Relaxed structures from a DFT study of Ta on Zr's site in HfZrO4 (P21)

They can include metastable forms and reference structures, such as a clean host or a free molecule. Learned potentials proposed many of the starting structures, and made any amorphous part.

A periodic cell (Hf16O64TaZr15, charge +1), relaxed in HSE06:
96
Lattice="-0.0046 0 10.5321 10.0993 0 5.2652 -0.0023 10.1551 5.266" pbc="T T T"
O 2.145 0.82 1.962
Ta 1.176 2.553 2.453
Zr 3.866 0.004 2.798
O 2.768 3.202 3.305
O 0.225 1.323 3.777
O 5.226 1.271 3.845
O 0.174 6.341 3.856
O 0.238 3.78 4.012
O 2.855 5.808 4.545
O 2.878 0.712 4.573
O 7.916 0.734 4.557
Hf 3.867 2.516 5.116
Hf 1.181 5.081 5.438
O 2.197 3.281 5.976
O 7.254 3.292 5.977
O 2.208 8.399 5.996
O 4.867 1.276 6.473
O 9.945 1.315 6.48
O 4.86 6.35 6.47
O 4.872 3.808 6.687
O 2.18 0.728 7.196
O 7.231 0.733 7.183
O 2.174 5.81 7.179
O 7.217 5.8 7.182
Zr 1.179 2.541 7.728
Zr 6.235 2.55 7.737
Zr 1.18 7.628 7.734
Zr 6.232 7.623 7.731
Zr 8.912 0.006 8.055
Zr 3.863 5.083 8.064
Zr 8.901 5.094 8.067
O 2.851 3.269 8.635
O 7.933 3.27 8.611
O 2.868 8.347 8.614
O 7.928 8.334 8.608
O 0.17 1.27 9.101
O 5.228 1.277 9.121
O 0.18 6.357 9.12
O 5.224 6.352 9.119
O 0.161 3.814 9.341
O 5.23 3.81 9.323
O 0.181 8.912 9.325
O 5.232 8.894 9.319
O 2.86 0.732 9.835
O 7.938 0.742 9.818
O 2.857 5.804 9.83
O 7.91 5.804 9.822
Hf 3.871 2.53 10.36
Hf 8.919 2.545 10.359
Hf 3.873 7.619 10.362
Hf 8.92 7.62 10.363
Hf 1.173 0.008 10.689
Hf 6.237 0.002 10.701
Hf 1.174 5.084 10.692
Hf 6.221 5.077 10.699
Hf 1.198 10.135 10.708
Hf 6.225 10.15 10.699
O 7.229 3.269 11.231
O 2.191 8.345 11.25
O 7.24 8.355 11.24
O 2.137 3.214 11.284
O 4.856 1.267 11.739
O 9.928 1.267 11.707
O 4.852 6.349 11.747
O 9.912 6.361 11.742
O 4.838 3.806 11.945
O 9.913 3.814 11.932
O 4.872 8.891 11.947
O 9.924 8.91 11.942
O 2.167 5.785 12.449
O 7.214 5.797 12.45
O 7.225 0.729 12.452
Zr 6.22 2.54 12.99
Zr 1.184 7.61 13.007
Zr 6.235 7.623 13.002
Zr 3.869 5.107 13.32
Zr 8.904 5.091 13.331
Zr 3.867 10.152 13.335
O 7.901 3.27 13.872
O 2.872 8.332 13.88
O 7.928 8.345 13.872
O 5.223 6.352 14.381
O 5.167 3.808 14.587
O 0.187 8.889 14.595
O 5.235 8.89 14.595
O 7.895 5.824 15.081
Hf 8.895 2.526 15.605
Hf 3.869 7.623 15.635
Hf 8.919 7.619 15.628
Hf 6.214 5.078 15.961
O 7.245 8.364 16.509
O 9.9 6.325 17
O 4.873 8.893 17.214
O 9.926 8.875 17.218
O 9.977 3.777 17.278
Zr 8.91 10.146 18.581

A periodic cell (Hf16O64TaZr15, net moment 1 μB), relaxed in HSE06:
96
Lattice="-0.0046 0 10.5321 10.0993 0 5.2652 -0.0023 10.1551 5.266" pbc="T T T"
O 2.148 0.776 1.952
Ta 1.176 2.526 2.44
O 2.828 3.28 3.358
O 5.23 1.269 3.841
O 0.175 6.345 3.843
O 0.233 1.255 3.853
O 0.218 3.795 4.032
O 2.884 0.713 4.571
O 7.913 0.739 4.56
O 2.848 5.841 4.555
Hf 3.86 2.534 5.089
Hf 6.227 -0.001 5.438
Hf 1.181 5.074 5.424
O 2.198 3.28 5.991
O 7.254 3.289 5.978
O 2.209 8.391 5.993
O 4.865 1.278 6.473
O 9.9 1.27 6.491
O 4.863 6.353 6.47
O 4.877 3.814 6.683
O 2.177 0.728 7.194
O 7.224 0.724 7.191
O 2.178 5.803 7.184
O 7.227 5.803 7.181
Zr 1.181 2.545 7.732
Zr 6.232 2.542 7.733
Zr 1.181 7.617 7.732
Zr 6.235 7.62 7.732
Zr 3.869 0.007 8.069
Zr 8.925 0.013 8.069
Zr 3.866 5.082 8.063
Zr 8.917 5.075 8.056
Zr 3.864 10.154 8.067
O 2.865 3.264 8.627
O 7.93 3.265 8.606
O 2.873 8.338 8.61
O 7.928 8.34 8.608
O 0.178 1.272 9.121
O 5.229 1.274 9.12
O 0.178 6.347 9.112
O 5.231 6.349 9.112
O 0.178 3.811 9.325
O 5.237 3.81 9.324
O 0.184 8.883 9.329
O 5.238 8.887 9.326
O 2.857 0.741 9.84
O 7.924 0.743 9.82
O 2.865 5.807 9.825
O 7.911 5.81 9.818
Hf 8.937 2.542 10.347
Hf 3.873 2.542 10.368
Hf 3.876 7.614 10.364
Hf 8.921 7.614 10.361
Hf 1.168 0.003 10.7
Hf 6.234 0.002 10.701
Hf 1.177 5.08 10.699
Hf 6.23 5.075 10.697
Hf 1.181 10.149 10.703
O 7.248 3.269 11.235
O 2.195 8.347 11.243
O 7.239 8.35 11.238
O 2.182 3.271 11.27
O 4.857 1.27 11.741
O 9.914 1.272 11.736
O 4.865 6.348 11.736
O 9.918 6.351 11.732
O 4.871 3.81 11.945
O 9.92 3.812 11.933
O 9.922 8.89 11.949
O 4.872 8.891 11.953
O 7.225 5.796 12.45
O 7.224 0.719 12.455
O 2.176 5.809 12.451
Zr 6.236 2.54 12.994
Zr 1.187 7.619 13.001
Zr 6.233 7.616 13.002
Zr 8.917 0.001 13.327
Zr 3.852 5.072 13.335
Zr 8.915 5.08 13.327
O 7.92 3.26 13.876
O 7.924 8.339 13.871
O 2.87 8.35 13.88
O 5.223 6.346 14.382
O 5.218 3.803 14.588
O 0.185 8.889 14.597
O 5.237 8.889 14.595
O 7.902 5.817 15.079
Hf 8.915 2.535 15.625
Hf 3.87 7.623 15.63
Hf 8.918 7.612 15.625
Hf 6.218 5.08 15.963
O 7.245 8.361 16.506
O 9.907 6.34 16.998
O 9.958 3.804 17.221
O 4.877 8.893 17.217
O 9.925 8.885 17.218

A periodic cell (Hf16O64TaZr15, charge -1, net moment 2 μB), relaxed in HSE06:
96
Lattice="-0.0046 0 10.5321 10.0993 0 5.2652 -0.0023 10.1551 5.266" pbc="T T T"
O 2.19 0.759 1.904
Ta 1.142 2.526 2.422
Zr 3.854 0.009 2.797
O 2.887 3.268 3.365
O 5.234 1.263 3.845
O 0.185 6.357 3.842
O 0.206 1.253 3.909
O 0.163 3.825 4.058
O 2.877 0.709 4.57
O 7.902 0.729 4.557
O 2.846 5.83 4.556
Hf 3.852 2.535 5.07
Hf 1.165 0.017 5.437
Hf 1.169 5.07 5.417
O 2.184 3.274 5.98
O 7.217 3.256 5.962
O 2.204 8.371 5.982
O 9.86 1.233 6.493
O 4.856 1.273 6.474
O 4.864 6.353 6.466
O 4.863 3.816 6.68
O 2.168 0.732 7.194
O 7.213 0.714 7.2
O 2.172 5.802 7.18
O 7.229 5.796 7.183
Zr 6.223 2.539 7.726
Zr 1.177 2.554 7.737
Zr 1.18 7.615 7.736
Zr 6.235 7.617 7.735
Zr 3.865 0.014 8.064
Zr 8.937 0.022 8.076
Zr 3.861 5.081 8.062
Zr 8.937 5.065 8.055
O 2.877 3.262 8.607
O 7.906 3.266 8.61
O 2.874 8.338 8.602
O 7.927 8.34 8.605
O 0.181 1.279 9.138
O 5.228 1.269 9.117
O 0.169 6.348 9.111
O 5.225 6.344 9.103
O 0.196 3.815 9.307
O 5.229 3.812 9.329
O 0.184 8.88 9.332
O 5.237 8.879 9.333
O 2.85 0.75 9.822
O 7.903 0.742 9.822
O 2.845 5.829 9.806
O 7.905 5.824 9.815
Hf 8.935 2.537 10.348
Hf 3.867 2.545 10.376
Hf 3.867 7.612 10.366
Hf 8.921 7.616 10.36
Hf 1.172 0.01 10.72
Hf 1.182 5.064 10.729
Hf 6.232 5.073 10.697
Hf 6.217 10.153 10.709
O 2.224 3.337 11.238
O 7.252 3.274 11.243
O 7.241 8.35 11.238
O 2.192 8.371 11.239
O 4.867 1.274 11.734
O 4.878 6.349 11.716
O 9.916 6.348 11.727
O 9.898 1.282 11.766
O 4.888 3.81 11.95
O 9.918 3.816 11.941
O 4.869 8.886 11.958
O 9.924 8.876 11.956
O 2.205 5.871 12.436
O 7.22 0.717 12.455
O 7.232 5.799 12.452
Zr 6.232 2.541 13.001
Zr 1.184 7.638 12.995
Zr 6.228 7.611 12.999
Zr 8.914 0.013 13.339
Zr 3.833 5.041 13.333
Zr 8.921 5.079 13.328
O 7.928 3.259 13.876
O 7.918 8.336 13.875
O 2.867 8.361 13.884
O 5.217 6.337 14.374
O 5.243 3.802 14.591
O 0.178 8.899 14.6
O 5.232 8.886 14.596
O 7.902 5.811 15.087
Hf 8.925 2.543 15.632
Hf 3.869 7.615 15.622
Hf 8.92 7.611 15.622
Hf 6.218 5.069 15.967
Hf 6.223 10.154 15.969
O 7.241 8.351 16.504
O 9.918 6.357 17.011
O 9.841 3.807 17.139
O 4.871 8.889 17.218
O 9.915 8.898 17.214

A periodic cell (Hf16O64TaZr15, charge +1), relaxed in DD-RSH-CAM:
96
Lattice="-0.0046 0 10.5321 10.0993 0 5.2652 -0.0023 10.1551 5.266" pbc="T T T"
O 2.165 0.846 1.95
Ta 1.18 2.545 2.454
O 2.745 3.226 3.317
O 0.209 1.318 3.748
O 5.209 1.263 3.822
O 0.157 6.335 3.833
O 0.216 3.772 4.037
O 7.895 0.752 4.538
O 2.836 5.827 4.526
O 2.859 0.731 4.557
Hf 3.863 2.5 5.118
Hf 1.185 5.067 5.436
O 2.218 3.301 5.992
O 7.275 3.312 5.995
O 2.229 8.421 6.014
O 4.88 6.343 6.449
O 4.887 1.268 6.453
O 9.966 1.311 6.456
O 4.891 3.8 6.71
O 2.205 0.751 7.18
O 7.256 0.758 7.165
O 2.199 5.835 7.163
O 7.242 5.825 7.166
Zr 1.184 2.526 7.729
Zr 6.238 2.535 7.739
Zr 1.184 7.614 7.735
Zr 6.236 7.608 7.733
Zr 3.86 5.068 8.062
Zr 8.898 5.081 8.067
Zr 3.862 10.145 8.064
O 7.91 3.294 8.628
O 2.844 8.371 8.632
O 7.904 8.358 8.625
O 2.828 3.293 8.652
O 0.151 1.263 9.076
O 5.21 1.269 9.098
O 0.162 6.35 9.096
O 5.206 6.343 9.095
O 5.21 3.802 9.345
O 0.161 8.907 9.346
O 5.212 8.886 9.341
O 0.14 3.807 9.362
O 2.84 0.751 9.82
O 7.92 0.762 9.8
O 2.837 5.825 9.812
O 7.891 5.825 9.804
Hf 3.865 2.516 10.362
Hf 8.915 2.533 10.362
Hf 3.869 7.603 10.363
Hf 8.915 7.605 10.364
Hf 1.18 5.07 10.688
Hf 6.226 5.063 10.697
Hf 1.205 10.118 10.709
Hf 6.23 10.135 10.699
O 7.249 3.29 11.248
O 2.153 3.234 11.298
O 2.213 8.362 11.269
O 7.26 8.374 11.258
O 4.873 1.258 11.718
O 9.948 1.259 11.684
O 4.87 6.339 11.727
O 9.931 6.354 11.721
O 4.856 3.798 11.967
O 9.931 3.806 11.957
O 4.89 8.882 11.972
O 9.942 8.903 11.965
O 7.249 0.752 12.433
O 2.19 5.808 12.432
O 7.238 5.822 12.432
Zr 6.222 2.524 12.99
Zr 1.188 7.595 13.01
Zr 6.239 7.609 13.004
Zr 3.867 5.092 13.318
Zr 8.9 5.077 13.33
Zr 3.864 10.137 13.334
Zr 8.906 10.146 13.318
O 7.874 3.295 13.889
O 2.848 8.356 13.898
O 7.904 8.37 13.889
O 5.205 6.344 14.358
O 5.148 3.802 14.609
O 0.167 8.882 14.616
O 5.215 8.882 14.617
O 7.876 5.845 15.063
Hf 8.887 2.511 15.603
Hf 3.864 7.608 15.636
Hf 8.915 7.605 15.629
Hf 6.22 5.064 15.961
Hf 1.174 10.148 15.953
Hf 6.239 10.142 15.966
O 7.265 8.383 16.526
O 9.92 6.315 16.979
O 4.89 8.885 17.238
O 9.943 8.866 17.242
O 9.994 3.77 17.302
Zr 8.906 10.131 18.578

A periodic cell (Hf16O64TaZr15, net moment 1 μB), relaxed in DD-RSH-CAM:
96
Lattice="-0.0046 0 10.5321 10.0993 0 5.2652 -0.0023 10.1551 5.266" pbc="T T T"
O 2.167 0.794 1.937
Ta 1.183 2.518 2.441
O 2.81 3.307 3.376
O 0.214 1.244 3.829
O 5.211 1.261 3.818
O 0.158 6.338 3.819
O 0.191 3.788 4.056
O 7.892 0.758 4.543
O 2.828 5.86 4.537
O 2.866 0.733 4.555
Hf 3.856 2.521 5.091
Hf 1.186 5.058 5.421
O 2.218 3.3 6.009
O 7.275 3.309 5.996
O 2.228 8.41 6.009
O 4.883 6.346 6.448
O 4.885 1.27 6.451
O 9.918 1.261 6.472
O 4.897 3.807 6.708
O 7.248 0.748 7.174
O 2.201 0.752 7.178
O 2.202 5.827 7.167
O 7.251 5.827 7.164
Zr 1.186 2.531 7.734
Zr 6.236 2.528 7.735
Zr 1.185 7.602 7.733
Zr 6.239 7.605 7.734
Zr 3.863 5.068 8.062
Zr 8.914 5.063 8.053
Zr 3.86 10.139 8.066
O 2.843 3.289 8.643
O 7.907 3.288 8.624
O 2.848 8.362 8.627
O 7.904 8.364 8.625
O 0.16 1.264 9.098
O 5.211 1.266 9.096
O 0.16 6.339 9.087
O 5.213 6.341 9.089
O 0.159 3.803 9.347
O 5.218 3.802 9.345
O 5.218 8.88 9.347
O 0.164 8.874 9.35
O 2.836 0.76 9.823
O 7.905 0.762 9.802
O 2.845 5.829 9.807
O 7.891 5.83 9.8
Hf 3.868 2.528 10.37
Hf 8.932 2.527 10.351
Hf 3.87 7.6 10.365
Hf 8.916 7.598 10.361
Hf 1.183 5.066 10.697
Hf 6.235 5.061 10.695
Hf 1.185 10.137 10.7
Hf 6.229 10.14 10.702
O 2.206 3.295 11.285
O 7.266 3.289 11.253
O 2.215 8.369 11.26
O 7.258 8.37 11.254
O 4.875 1.262 11.72
O 9.934 1.264 11.715
O 4.885 6.341 11.713
O 9.937 6.342 11.71
O 4.889 3.802 11.969
O 9.938 3.804 11.957
O 4.89 8.884 11.977
O 9.94 8.881 11.973
O 7.247 0.742 12.438
O 2.201 5.833 12.434
O 7.249 5.82 12.433
Zr 6.238 2.524 12.996
Zr 1.191 7.605 13.003
Zr 6.237 7.602 13.003
Zr 3.85 5.059 13.333
Zr 8.911 5.064 13.325
Zr 3.863 10.148 13.334
Zr 8.92 10.151 13.332
O 7.896 3.284 13.893
O 2.846 8.374 13.897
O 7.9 8.363 13.888
O 5.206 6.338 14.358
O 5.2 3.797 14.61
O 0.165 8.881 14.619
O 5.217 8.881 14.616
O 7.882 5.837 15.062
Hf 8.91 2.52 15.627
Hf 3.865 7.609 15.631
Hf 8.912 7.597 15.626
Hf 6.223 5.066 15.962
Hf 1.168 10.144 15.965
Hf 6.236 10.143 15.966
O 7.265 8.381 16.523
O 9.927 6.333 16.975
O 9.975 3.802 17.243
O 4.894 8.885 17.241
O 9.943 8.878 17.242
Zr 8.91 10.141 18.592

A periodic cell (Hf16O64TaZr15, charge -1, net moment 2 μB), relaxed in DD-RSH-CAM:
96
Lattice="-0.0046 0 10.5321 10.0993 0 5.2652 -0.0023 10.1551 5.266" pbc="T T T"
O 2.215 0.768 1.886
Ta 1.154 2.514 2.43
O 2.879 3.291 3.386
O 5.216 1.256 3.822
O 0.165 6.35 3.816
O 0.18 1.239 3.894
O 0.14 3.823 4.078
O 7.884 0.75 4.543
O 2.827 5.848 4.538
O 2.86 0.727 4.554
Hf 3.848 2.522 5.074
Hf 1.168 0.004 5.433
Hf 1.174 5.058 5.416
O 2.201 3.294 5.996
O 7.236 3.276 5.981
O 2.221 8.386 5.996
O 4.882 6.346 6.444
O 9.875 1.223 6.477
O 4.875 1.265 6.455
O 4.882 3.809 6.705
O 7.234 0.736 7.185
O 2.188 0.755 7.177
O 2.194 5.824 7.165
O 7.249 5.82 7.167
Zr 1.182 2.54 7.741
Zr 6.229 2.524 7.73
Zr 1.185 7.601 7.738
Zr 6.239 7.605 7.739
Zr 8.928 5.053 8.05
Zr 3.858 0 8.059
Zr 8.931 0.007 8.073
Zr 3.856 5.067 8.059
Zr 3.847 10.149 8.061
O 2.856 3.284 8.622
O 7.887 3.288 8.624
O 2.853 8.358 8.616
O 7.906 8.364 8.62
O 0.164 1.273 9.12
O 5.209 1.26 9.094
O 0.148 6.341 9.085
O 5.207 6.336 9.078
O 0.181 3.808 9.326
O 5.211 3.804 9.35
O 0.166 8.871 9.352
O 5.219 8.871 9.353
O 2.831 0.768 9.805
O 7.883 0.76 9.805
O 2.827 5.849 9.788
O 7.885 5.843 9.798
Hf 3.862 2.532 10.378
Hf 8.927 2.523 10.352
Hf 3.861 7.601 10.367
Hf 8.914 7.602 10.361
Hf 1.188 5.055 10.72
Hf 6.238 5.06 10.696
Hf 6.223 10.14 10.706
O 7.269 3.293 11.261
O 2.247 3.36 11.255
O 2.21 8.389 11.255
O 7.259 8.369 11.254
O 4.886 1.268 11.714
O 9.915 1.276 11.749
O 4.897 6.344 11.693
O 9.934 6.339 11.705
O 4.906 3.803 11.974
O 9.937 3.808 11.963
O 4.886 8.88 11.981
O 9.942 8.867 11.98
O 7.241 0.739 12.441
O 7.252 5.822 12.437
O 2.222 5.883 12.422
Zr 6.24 2.528 13.007
Zr 1.19 7.625 12.997
Zr 6.233 7.598 13.001
Zr 8.91 0.002 13.338
Zr 3.83 5.029 13.331
Zr 8.914 5.065 13.323
O 7.91 3.281 13.892
O 2.846 8.381 13.897
O 7.896 8.359 13.889
O 5.199 6.331 14.352
O 5.23 3.796 14.612
O 0.159 8.892 14.621
O 5.213 8.879 14.616
O 7.884 5.83 15.07
Hf 8.919 2.533 15.638
Hf 3.862 7.602 15.623
Hf 8.912 7.6 15.623
Hf 6.224 5.056 15.964
Hf 1.175 10.149 15.985
Hf 6.229 10.14 15.967
O 7.258 8.369 16.52
O 9.936 6.352 16.989
O 9.859 3.806 17.154
O 4.889 8.882 17.24
O 9.932 8.892 17.239
